Relaxed structures from a DFT study of an O vacancy near the interface of amorphous Al2O3 on amorphous InGaZn4O7

They can include metastable forms and reference structures, such as a clean host or a free molecule. Learned potentials proposed many of the starting structures, and made any amorphous part.

A periodic cell (Al52Ga11In11O154Zn44, charge +2), relaxed in r2SCAN:
272
Lattice="11 0 0 0 11 0 0 0 25.5228" pbc="T T T"
Zn 3.607 4.412 0.042
Al 3.636 1.364 0.051
Zn 0.57 1.336 0.213
O 5.563 3.925 0.161
O 8.562 7.729 0.175
Al 10.708 4.576 0.381
Zn 2.253 6.986 0.404
Zn 10.521 7.883 0.424
Zn 5.106 8.633 0.414
Ga 6.649 0.493 0.545
In 7.558 5.797 0.65
O 7.011 9.723 0.61
O 3.225 8.85 0.803
Zn 8.622 2.313 1.424
O 3.009 5.6 1.437
O 6.034 7.183 1.448
O 3.969 1.883 1.71
O 10.425 1.561 1.829
O 6.883 1.372 2.143
O 7.767 3.997 2.063
O 0.9 7.595 2.075
In 7.759 8.435 2.137
O 10.865 4.472 2.169
In 5.713 3.198 2.269
Zn 4.47 6.518 2.382
Zn 1.38 5.69 2.584
O 8.753 6.611 2.587
Zn 2.372 8.893 2.633
Zn 10.696 10.891 2.767
Ga 3.066 0.957 3.049
O 9.549 9.352 2.964
O 1.675 10.686 3.023
Zn 0.339 2.763 3.171
O 4.873 4.869 3.311
Zn 10.484 7.651 3.477
In 8.954 4.813 3.637
O 3.813 7.91 3.622
O 6.969 9.588 3.659
O 2.162 2.417 3.817
O 4.402 10.986 3.844
Zn 6.317 0.627 3.87
O 5.478 2.514 4.392
Zn 5.276 8.971 4.426
O 1.964 5.459 4.451
Ga 8.662 10.007 4.614
O 10.192 3.353 4.707
In 3.442 3.832 4.653
O 10.298 0.157 4.782
Zn 5.745 5.761 4.796
O 0.949 8.38 4.8
O 9.968 6.314 5.066
Zn 2.624 7.291 5.063
Zn 1.079 10.335 5.068
O 7.569 5.027 5.263
O 7.687 0.44 5.363
O 6.347 7.384 5.555
Zn 4.296 0.514 5.729
In 0.384 4.809 5.731
Zn 9.417 1.588 5.874
Ga 8.119 6.858 5.909
O 8.906 8.647 5.851
O 4.653 4.682 6.077
O 2.424 0.198 6.182
In 6.446 3.267 6.162
O 5.112 9.769 6.204
In 10.777 7.924 6.521
O 1.824 3.551 6.627
O 3.262 7.729 6.828
Zn 6.671 10.804 6.918
Zn 1.486 1.628 6.968
O 5.416 1.472 7.065
O 8.19 2.502 7.115
Zn 5.295 8.133 7.184
O 0.58 6.139 7.431
Zn 2.791 9.602 7.426
O 10.677 1.459 7.571
O 0.798 9.339 7.559
O 8.693 6.84 7.749
Zn 4.685 5.165 7.94
O 6.23 4.059 8.22
Zn 2.309 6.837 8.22
Zn 9.655 2.864 8.496
Ga 1.97 3.824 8.474
O 5.618 6.804 8.525
O 6.793 9.727 8.514
Zn 10.973 10.771 8.507
Zn 4.221 1.169 8.567
Zn 6.908 2.315 8.729
O 2.541 2.095 8.824
Zn 7.301 5.616 8.822
Zn 10.256 5.688 8.892
O 3.895 10.279 8.902
O 3.101 5.127 9.053
In 8.316 8.479 9.081
O 0.407 3.936 9.42
O 8.795 4.484 9.361
O 9.502 10.084 9.679
O 2.554 7.645 9.926
O 5.617 1.444 9.974
O 8.473 2.048 9.992
O 1.212 10.828 10.049
Zn 5.787 10.365 10.127
O 10.522 7.051 10.256
Zn 5.491 7.436 10.318
O 7.524 7.09 10.478
In 2.912 9.614 10.659
Ga 8.663 0.417 10.796
In 1.934 1.6 10.793
Zn 3.475 5.246 11.046
Ga 1.162 7.247 11.034
Ga 8.4 3.618 11.07
Zn 0.409 4.425 11.34
O 4.86 8.976 11.306
Zn 10.831 9.969 11.278
Ga 5.378 2.522 11.44
O 3.664 3.258 11.388
O 6.608 3.917 11.436
O 7.225 10.588 11.479
Zn 9.088 6.916 11.652
O 10.137 0.683 11.833
O 3.311 0.372 11.852
O 9.582 4.832 11.87
O 4.916 6.245 11.857
O 1.73 5.757 12.029
O 1.202 8.818 11.987
O 0.931 2.735 12.225
Zn 6.57 5.561 12.444
O 9.364 8.655 12.576
O 8.43 2.433 12.892
Zn 7.653 9.455 12.924
Zn 4.692 7.886 12.974
O 5.607 1.569 13.092
Ga 10.286 2.085 13.127
Zn 2.764 3.224 13.095
Al 4.103 0.57 13.39
O 7.931 6.15 13.632
Zn 10.992 8.55 13.56
Zn 9.622 5.194 13.801
O 2.978 7.616 13.84
Ga 7.239 1.633 14.012
Al 1.95 6.168 14.059
O 0.122 6.638 14.126
O 6.379 8.39 14.102
O 3.241 1.746 14.3
O 2.689 4.601 14.295
O 10.889 0.941 14.393
O 10.458 3.615 14.401
O 4.199 10.039 14.362
O 7.21 10.766 14.572
O 1.108 9.517 14.837
Zn 1.54 1.694 14.936
Al 2.792 8.961 14.947
Al 7.57 7.282 14.96
Al 5.774 9.795 15.258
Al 0.116 10.753 15.614
O 9.128 7.717 15.81
O 7.758 1.839 15.861
Al 3.188 4.293 16.009
O 4.259 5.798 15.969
O 1.713 6.316 15.957
Al 0.009 6.87 15.964
Al 10.818 3.8 16.091
Al 7.957 0.117 16.205
O 1.554 3.224 16.233
O 6.707 6.483 16.204
O 9.527 10.323 16.19
O 4.796 3.394 16.255
O 5.388 0.19 16.57
O 10.168 5.422 16.563
O 3.106 8.523 16.605
O 1.08 0.629 16.73
Al 5.732 5.043 16.715
O 6.585 9.016 16.68
Al 4.947 1.86 17.122
O 7.432 4.277 17.095
Al 3.138 6.527 17.145
Al 9.555 8.83 17.148
O 0.238 8.259 17.159
O 9.901 2.927 17.265
Al 7.997 2.613 17.537
Al 1.679 2.012 17.577
Al 8.713 5.37 17.623
O 2.95 4.751 17.793
Al 6.465 7.451 17.768
O 7.646 0.02 17.938
O 3.36 1.558 17.923
Al 1.854 8.708 17.907
Al 6.026 10.24 18.052
O 6.234 2.366 18.263
O 5.307 6.126 18.287
O 7.962 6.732 18.482
O 2.506 7.254 18.629
O 9.4 9.431 18.793
O 2.134 10.173 18.808
O 5.724 8.693 18.95
O 1.133 2.909 18.953
O 8.824 1.928 19.102
Al 10.246 3.073 19.139
O 9.278 4.617 19.167
Al 8.901 0.163 19.335
Al 3.346 0.383 19.28
O 5.091 0.102 19.396
Al 2.579 4.244 19.427
Al 5.834 3.098 19.794
O 4.011 3.169 20.059
O 6.592 4.68 20.146
O 1.194 5.292 20.058
Al 5.282 5.884 20.055
O 0.762 8.444 20.102
Al 10.028 8.521 20.14
Al 8.263 5.62 20.236
O 10.674 0.278 20.292
Al 2.074 6.97 20.336
O 9.36 7.013 20.533
Al 1.184 10.187 20.456
O 3.623 5.625 20.583
Al 4.991 8.635 20.583
O 7.739 10.787 20.64
O 2.468 0.45 20.817
Al 6.101 0.346 20.983
O 10.575 3.034 20.967
O 3.272 8.374 20.984
O 5.882 7.169 21.137
O 5.893 2.072 21.205
Al 0.652 4.347 21.425
Al 10.748 1.44 21.717
O 9.581 9.21 21.716
O 5.3 9.94 21.702
Al 4.199 2.675 21.854
O 2.285 3.733 22.038
O 8.44 5.55 22.093
O 1.854 6.634 22.135
Al 9.058 7.293 22.262
Al 8.413 10.464 22.294
O 0.975 10.083 22.38
Al 3.335 5.362 22.504
Al 2.368 0.338 22.618
O 9.235 1.126 22.558
O 3.975 1.162 22.783
O 4.752 4.124 22.791
Al 2.972 8.094 22.765
O 6.825 0.32 23.016
O 1.08 1.637 22.963
O 10.869 4.773 22.98
O 7.641 7.987 22.99
O 4.235 6.867 23.121
Al 5.993 7.246 23.077
O 10.47 7.489 23.325
O 7.585 3.384 23.403
Al 9.028 4.541 23.37
Al 10.636 9.32 23.411
Al 5.071 10.547 23.434
O 3.269 9.854 23.514
Al 7.891 1.662 23.575
Al 0.864 6.346 23.68
Al 1.672 3.287 23.798
Al 6.073 4.238 23.981
O 8.976 9.949 23.956
O 2.323 5.102 24.078
O 5.769 8.862 24.129
O 6.549 5.907 24.192
O 1.961 7.864 24.242
Al 7.702 8.886 24.589
O 3.067 2.757 24.756
Al 2.14 9.577 25.039
O 5.055 0.405 25.114
O 0.44 3.17 25.143
O 9.106 4.718 25.146
O 0.319 9.539 25.116
O 8.007 1.475 25.297
O 0.374 6.132 25.442
O 2.191 0.335 25.51

A periodic cell (Al52Ga11In11O154Zn44, charge +2), relaxed in r2SCAN:
272
Lattice="11 0 0 0 11 0 0 0 25.5228" pbc="T T T"
Zn 3.628 4.422 0.042
O 2.224 0.338 0.052
Al 3.662 1.37 0.068
Zn 0.594 1.342 0.214
O 5.585 3.945 0.165
O 8.595 7.761 0.177
Al 10.73 4.593 0.356
Zn 2.296 6.982 0.37
Zn 10.556 7.918 0.393
Zn 5.129 8.65 0.379
Ga 6.681 0.515 0.52
In 7.586 5.823 0.644
O 7.042 9.745 0.595
O 3.248 8.852 0.794
Zn 8.65 2.329 1.415
O 3.026 5.614 1.445
O 6.049 7.207 1.434
O 3.998 1.899 1.724
O 10.447 1.572 1.839
O 6.908 1.38 2.133
O 7.79 4.007 2.062
O 10.882 4.49 2.149
O 0.899 7.623 2.077
In 7.771 8.461 2.134
In 5.742 3.211 2.27
Zn 4.495 6.536 2.38
Zn 1.383 5.72 2.574
O 8.749 6.627 2.594
Zn 2.384 8.905 2.621
Zn 10.701 10.916 2.804
Ga 3.074 0.967 3.046
O 9.551 9.372 3.002
O 1.685 10.694 3.053
Zn 0.347 2.798 3.172
O 4.902 4.887 3.322
Zn 10.492 7.667 3.483
In 8.953 4.832 3.647
O 3.814 7.912 3.631
O 6.969 9.58 3.685
O 2.173 2.432 3.82
O 4.418 10.991 3.836
Zn 6.34 0.624 3.853
O 5.497 2.512 4.401
Zn 5.264 8.98 4.445
O 1.956 5.47 4.455
In 3.45 3.86 4.625
O 10.202 3.383 4.715
Ga 8.665 10 4.651
O 10.297 0.169 4.822
Zn 5.751 5.768 4.834
O 0.964 8.404 4.82
O 9.959 6.343 5.08
Zn 2.633 7.296 5.079
Zn 1.097 10.365 5.096
O 7.57 5.021 5.289
O 7.673 0.425 5.394
O 6.361 7.394 5.589
Zn 4.309 0.557 5.7
In 0.376 4.845 5.754
Zn 9.413 1.58 5.92
Ga 8.134 6.857 5.945
O 8.914 8.657 5.915
O 4.634 4.677 6.09
O 2.443 0.264 6.195
In 6.441 3.258 6.183
O 5.01 9.751 6.236
In 10.809 7.981 6.545
O 1.789 3.587 6.689
O 3.249 7.697 6.864
Zn 6.63 10.754 6.914
Zn 1.475 1.665 6.986
O 5.414 1.447 7.08
O 8.185 2.492 7.16
Zn 5.333 8.104 7.221
Zn 2.862 9.61 7.367
O 0.529 6.181 7.469
O 10.682 1.478 7.615
O 0.834 9.424 7.56
O 8.625 6.791 7.797
Zn 4.605 5.105 7.971
O 6.166 4.003 8.239
Zn 2.283 6.846 8.268
O 6.753 9.581 8.448
Ga 1.902 3.858 8.532
Zn 4.182 1.212 8.556
Zn 9.65 2.863 8.553
O 5.54 6.736 8.556
Zn 0 10.804 8.57
Zn 6.92 2.293 8.759
Zn 7.221 5.579 8.844
O 2.548 2.169 8.941
Zn 10.144 5.704 8.905
O 3.839 10.316 8.941
O 3.049 5.144 9.151
In 8.322 8.431 9.164
O 0.314 4.011 9.424
O 8.703 4.439 9.413
O 9.496 10.09 9.714
O 2.266 7.748 9.934
O 5.607 1.391 9.968
Zn 5.643 10.22 10.012
O 8.504 1.984 10.081
O 1.17 10.994 10.188
O 10.271 7.108 10.291
Zn 5.409 7.322 10.365
O 7.419 7.074 10.527
In 2.811 9.628 10.672
Ga 8.507 0.31 10.803
In 2.08 1.734 10.978
Ga 8.322 3.589 11.12
Ga 0.931 7.268 11.059
Zn 3.351 5.106 11.188
O 4.702 8.866 11.278
Zn 10.872 10.165 11.348
O 7.077 10.369 11.339
Ga 5.315 2.449 11.417
O 6.515 3.857 11.419
Zn 0.269 4.361 11.381
O 3.635 3.194 11.661
Zn 8.912 6.84 11.751
O 3.272 0.295 11.939
O 9.458 4.857 11.912
O 4.813 6.151 11.914
O 1.573 5.746 11.996
O 0.587 2.604 12.149
O 0.885 8.772 12.103
O 9.635 0.254 12.264
Zn 6.424 5.43 12.541
O 8.298 2.441 12.917
Zn 7.51 9.465 12.918
Zn 4.644 7.845 12.996
O 5.456 1.623 13.18
Ga 10.075 1.884 13.171
O 8.857 8.13 13.283
Al 3.937 0.502 13.522
Zn 10.748 8.517 13.709
O 2.894 7.515 13.797
Zn 9.496 5.111 13.856
O 7.671 5.764 13.886
Al 1.832 6.079 13.902
Zn 4.144 3.241 14.039
Ga 7.114 1.67 14.096
Zn 1.461 2.609 14.147
O 0.035 6.557 14.128
O 6.261 8.33 14.136
O 2.6 4.438 14.182
O 0.183 1.083 14.344
O 10.401 3.549 14.395
O 4.139 9.95 14.398
O 3.113 1.644 14.498
O 7.133 10.758 14.508
Al 7.677 7.302 14.842
O 1.111 9.48 14.864
Al 2.759 8.829 14.955
Al 5.745 9.747 15.266
Al 0.288 10.899 15.566
O 5.276 3.207 15.683
O 7.847 1.768 15.812
O 1.687 6.117 15.849
O 9.186 7.614 15.932
O 4.295 5.581 15.967
Al 0.005 6.756 15.985
O 9.623 10.291 15.983
Al 8.024 0.02 16.11
Al 10.678 3.683 16.104
Al 2.668 4.649 16.06
O 1.432 3.276 16.203
O 6.714 6.555 16.185
Al 5.949 4.91 16.253
O 5.391 0.172 16.527
O 10.161 5.321 16.591
O 3.224 8.341 16.583
O 6.729 9.105 16.665
Al 4.959 1.876 16.91
O 0.894 0.54 17.005
O 7.502 4.237 16.965
O 0.351 8.155 17.14
Al 9.735 8.879 17.06
O 9.844 2.798 17.297
Al 1.656 1.988 17.445
Al 3.623 6.513 17.417
Al 7.983 2.511 17.531
Al 8.693 5.362 17.618
O 3.384 1.62 17.767
O 3.025 4.733 17.825
Al 6.526 7.52 17.753
O 7.737 0.156 17.862
Al 1.95 8.626 17.883
Al 6.116 10.343 18.036
O 6.153 2.452 18.127
O 5.171 6.442 18.346
O 7.88 6.645 18.535
O 2.559 7.194 18.652
O 9.451 9.455 18.704
O 2.32 10.096 18.769
O 1.148 2.908 18.869
O 5.859 8.822 18.954
Al 10.234 3.057 19.143
Al 3.397 0.455 19.179
O 8.76 1.977 19.203
O 9.28 4.613 19.151
O 5.148 0.212 19.345
Al 8.964 0.201 19.31
Al 2.515 4.15 19.399
Al 5.781 3.125 19.706
O 3.965 3.133 20.038
O 0.802 8.457 20.042
O 6.534 4.714 20.051
O 1.218 5.275 20.06
Al 5.275 5.956 20.068
Al 10.065 8.548 20.079
O 10.713 0.283 20.238
Al 8.254 5.652 20.185
Al 2.121 6.944 20.344
Al 1.259 10.191 20.365
O 9.389 7.039 20.481
O 3.652 5.627 20.63
Al 5.039 8.691 20.551
O 7.769 10.792 20.592
O 2.496 0.493 20.732
Al 6.143 0.401 20.94
O 10.636 3.025 20.951
O 3.324 8.377 20.98
O 5.922 2.129 21.143
O 5.914 7.224 21.139
Al 0.664 4.36 21.437
Al 10.8 1.425 21.689
O 9.606 9.226 21.667
O 5.318 10.006 21.661
Al 4.238 2.689 21.827
O 8.437 5.578 22.043
O 2.291 3.747 22.055
O 1.876 6.649 22.135
Al 9.085 7.323 22.209
O 1.015 10.096 22.308
Al 8.438 10.484 22.251
Al 2.407 0.345 22.542
O 9.277 1.135 22.525
Al 3.36 5.367 22.51
O 4.006 1.177 22.743
O 4.772 4.123 22.796
Al 3.009 8.107 22.754
O 6.859 0.363 22.977
O 1.124 1.623 22.952
O 10.86 4.815 22.966
O 7.678 7.994 22.985
O 4.264 6.876 23.136
Al 6.023 7.267 23.064
Al 9.023 4.591 23.346
O 10.492 7.515 23.292
O 7.611 3.404 23.391
Al 10.672 9.345 23.357
Al 5.098 10.592 23.398
O 3.291 9.884 23.499
Al 7.942 1.683 23.551
Al 0.875 6.368 23.665
Al 1.709 3.274 23.794
O 9.005 9.97 23.914
Al 6.095 4.249 23.98
O 2.343 5.113 24.086
O 5.801 8.899 24.099
O 6.583 5.919 24.182
O 1.987 7.887 24.23
Al 7.742 8.908 24.569
O 3.094 2.757 24.765
Al 2.169 9.6 25.027
O 5.086 0.436 25.093
O 0.457 3.174 25.125
O 9.123 4.748 25.13
O 0.347 9.575 25.068
O 8.045 1.495 25.279
O 0.395 6.156 25.43

A periodic cell (Al52Ga11In11O154Zn44, charge +2), relaxed in r2SCAN:
272
Lattice="11 0 0 0 11 0 0 0 25.5228" pbc="T T T"
O 2.218 0.342 0.026
Zn 3.595 4.411 0.041
Al 3.662 1.371 0.057
Zn 0.595 1.358 0.208
O 5.554 3.927 0.173
O 8.591 7.758 0.19
Al 10.718 4.591 0.347
Zn 2.284 6.984 0.384
Zn 10.55 7.916 0.398
Zn 5.124 8.661 0.379
Ga 6.684 0.514 0.524
O 7.037 9.741 0.595
In 7.586 5.827 0.65
O 3.241 8.853 0.801
Zn 8.645 2.34 1.422
O 6.041 7.206 1.436
O 3.009 5.604 1.452
O 3.974 1.901 1.72
O 10.439 1.572 1.836
O 6.9 1.383 2.139
O 7.767 4.013 2.068
O 10.857 4.488 2.143
O 0.884 7.618 2.079
In 7.756 8.464 2.138
In 5.72 3.203 2.267
Zn 4.483 6.532 2.37
Zn 1.356 5.714 2.568
O 8.742 6.633 2.613
Zn 2.362 8.907 2.623
Zn 10.688 10.918 2.812
Ga 3.048 0.962 3.041
O 9.528 9.379 3.011
O 1.663 10.691 3.058
Zn 0.321 2.803 3.17
O 4.893 4.883 3.323
Zn 10.467 7.667 3.478
O 3.792 7.901 3.626
In 8.917 4.836 3.663
O 6.946 9.573 3.694
Zn 6.33 0.605 3.84
O 2.15 2.437 3.807
O 4.405 10.98 3.81
O 5.452 2.492 4.416
Zn 5.222 8.992 4.436
O 1.922 5.465 4.455
In 3.425 3.865 4.6
O 10.167 3.384 4.713
Ga 8.644 9.998 4.66
O 10.268 0.174 4.83
Zn 5.722 5.776 4.84
O 0.932 8.394 4.805
O 9.914 6.342 5.11
Zn 2.6 7.29 5.063
Zn 1.059 10.364 5.143
O 7.533 5.017 5.309
O 7.643 0.418 5.406
O 6.332 7.397 5.599
Zn 4.321 0.617 5.661
In 0.334 4.857 5.755
Zn 9.386 1.584 5.926
O 8.882 8.656 5.929
Ga 8.098 6.864 5.986
O 2.451 0.331 6.147
O 4.602 4.665 6.082
In 6.413 3.262 6.185
O 4.954 9.764 6.228
In 10.78 8.001 6.539
O 1.712 3.61 6.715
O 3.222 7.7 6.846
Zn 6.599 10.726 6.914
Zn 1.447 1.673 6.986
O 5.411 1.446 7.096
O 8.158 2.492 7.175
Zn 5.324 8.111 7.223
Zn 2.893 9.642 7.272
O 0.824 9.523 7.425
O 0.469 6.208 7.49
O 10.653 1.492 7.628
O 8.541 6.792 7.849
Zn 4.557 5.087 7.957
Zn 2.246 6.872 8.245
O 6.114 3.98 8.262
O 6.71 9.519 8.432
Zn 4.139 1.231 8.546
O 5.483 6.718 8.548
Zn 9.614 2.843 8.577
Ga 1.816 3.871 8.553
Zn 10.963 10.793 8.558
Zn 6.871 2.243 8.729
Zn 7.162 5.563 8.85
O 2.492 2.179 8.927
Zn 10.073 5.706 8.886
O 3.799 10.335 8.884
O 2.982 5.175 9.111
In 8.245 8.409 9.32
O 8.659 4.412 9.421
O 0.259 4.039 9.498
O 9.495 10.082 9.696
O 2.083 7.847 9.87
O 5.604 1.307 9.953
Zn 5.633 10.203 9.997
O 8.438 1.945 10.141
O 1.085 0.006 10.202
O 10.101 7.073 10.324
Zn 5.338 7.298 10.347
O 7.321 6.958 10.614
In 2.769 9.675 10.588
Ga 8.465 0.24 10.798
In 1.998 1.763 10.97
Ga 0.785 7.316 11
Ga 8.237 3.595 11.078
Zn 3.29 5.063 11.099
O 4.644 8.885 11.2
O 7.215 10.007 11.239
Ga 5.267 2.375 11.405
O 6.446 3.813 11.434
Zn 10.844 10.211 11.43
O 3.591 3.177 11.549
Zn 0.121 4.385 11.486
O 3.162 0.291 11.901
O 1.494 5.794 11.907
O 4.666 6.176 11.883
Zn 8.824 6.766 11.858
O 0.473 2.594 12.148
O 9.275 4.826 12.055
O 0.649 8.696 12.165
O 9.51 0.226 12.332
Zn 6.207 5.372 12.536
Zn 4.67 7.951 12.943
O 5.535 1.381 12.974
Zn 7.542 9.438 13.027
O 8.257 2.518 13.138
Ga 10.014 1.825 13.232
Al 3.971 0.557 13.416
O 8.759 7.879 13.525
Al 1.942 6.149 13.673
O 2.975 7.58 13.789
Zn 10.718 8.384 13.864
Zn 8.804 4.378 13.96
Zn 1.454 2.662 14.094
O 6.223 8.313 14.143
Zn 4.218 3.374 14.186
O 2.479 4.534 14.167
O 7.203 5.43 14.178
Ga 6.99 1.675 14.286
O 3.17 1.78 14.34
O 4.171 10.027 14.304
O 0.184 1.116 14.38
O 10.438 3.642 14.439
O 0.433 6.665 14.441
O 7.137 10.729 14.585
O 1.12 9.545 14.777
Al 2.775 8.963 14.885
Al 7.55 7.264 14.976
O 5.795 2.692 15.341
Al 5.691 9.744 15.309
Al 0.287 10.882 15.567
O 4.548 4.728 15.678
Al 6.315 4.827 15.83
O 8.155 1.672 15.873
O 9.653 10.105 15.94
Al 10.823 3.793 16.119
Al 2.82 4.55 16.078
O 1.547 3.276 16.198
O 6.446 6.555 16.218
Al 0.579 6.694 16.198
Al 8.106 10.952 16.153
O 2.279 6.227 16.262
O 8.942 7.36 16.275
O 3.268 8.721 16.53
O 5.41 0.125 16.559
O 7.86 4.336 16.665
O 6.633 9.016 16.676
O 10.555 5.41 16.781
Al 5.109 1.831 16.875
O 0.952 0.519 16.986
O 0.448 8.213 17.119
Al 9.746 8.74 17.09
O 10.06 2.847 17.295
Al 8.206 2.633 17.425
Al 1.71 1.979 17.451
Al 8.862 5.635 17.496
O 3.477 1.656 17.708
Al 3.451 6.378 17.678
Al 6.411 7.485 17.776
Al 2.069 8.842 17.811
O 3.17 4.627 17.914
O 7.76 10.985 17.888
O 6.289 2.591 18.004
Al 6.116 10.285 18.043
O 5.045 6.48 18.411
O 7.771 6.61 18.562
O 2.499 7.374 18.689
O 9.551 9.436 18.704
O 2.347 10.212 18.849
O 1.252 2.877 18.917
O 9.284 4.648 19.045
O 5.824 8.817 19.002
O 8.84 1.964 19.079
Al 10.305 3.107 19.11
Al 3.453 0.589 19.235
Al 8.998 0.189 19.276
O 5.214 0.288 19.329
Al 2.591 4.12 19.526
Al 5.859 3.088 19.648
O 6.536 4.685 20.043
O 1.215 5.324 20.019
O 4.03 2.998 20.064
Al 8.247 5.64 20.116
Al 5.28 5.918 20.09
Al 10.085 8.569 20.119
O 0.809 8.505 20.172
O 10.735 0.308 20.265
Al 2.023 7.043 20.364
Al 1.284 10.247 20.412
O 9.398 7.043 20.453
O 3.655 5.527 20.61
Al 5.031 8.66 20.583
O 7.835 10.807 20.596
O 2.534 0.539 20.795
Al 6.201 0.375 20.916
O 10.618 3.074 20.928
O 3.329 8.357 21.019
O 6.053 2.116 21.123
O 5.899 7.189 21.166
Al 0.624 4.437 21.414
O 5.345 10.005 21.648
Al 10.81 1.475 21.685
O 9.604 9.227 21.694
Al 4.409 2.624 21.831
O 2.227 3.806 22.01
O 8.429 5.568 22
O 1.871 6.636 22.138
Al 9.082 7.309 22.192
Al 8.475 10.512 22.265
O 1.022 10.137 22.361
O 9.299 1.166 22.546
Al 3.337 5.334 22.491
Al 2.426 0.371 22.584
O 4.072 1.161 22.768
O 4.775 4.09 22.797
Al 3.026 8.085 22.781
O 1.136 1.659 22.947
O 6.884 0.354 22.988
O 10.828 4.842 22.963
O 7.686 7.96 23.003
O 4.264 6.832 23.145
Al 6.027 7.239 23.074
Al 8.994 4.607 23.335
O 10.491 7.514 23.287
O 7.596 3.405 23.401
Al 10.677 9.344 23.369
Al 5.118 10.582 23.395
O 3.311 9.875 23.51
Al 7.95 1.692 23.562
Al 0.866 6.365 23.669
Al 1.7 3.286 23.763
O 9.01 9.972 23.929
Al 6.082 4.237 24.001
O 2.332 5.101 24.082
O 5.803 8.883 24.096
O 6.586 5.899 24.197
O 1.99 7.878 24.237
Al 7.747 8.9 24.565
O 3.083 2.749 24.742
Al 2.167 9.597 25.024
O 5.088 0.425 25.105
O 0.452 3.182 25.113
O 9.11 4.751 25.126
O 0.348 9.558 25.087
O 8.042 1.503 25.29
O 0.39 6.155 25.434
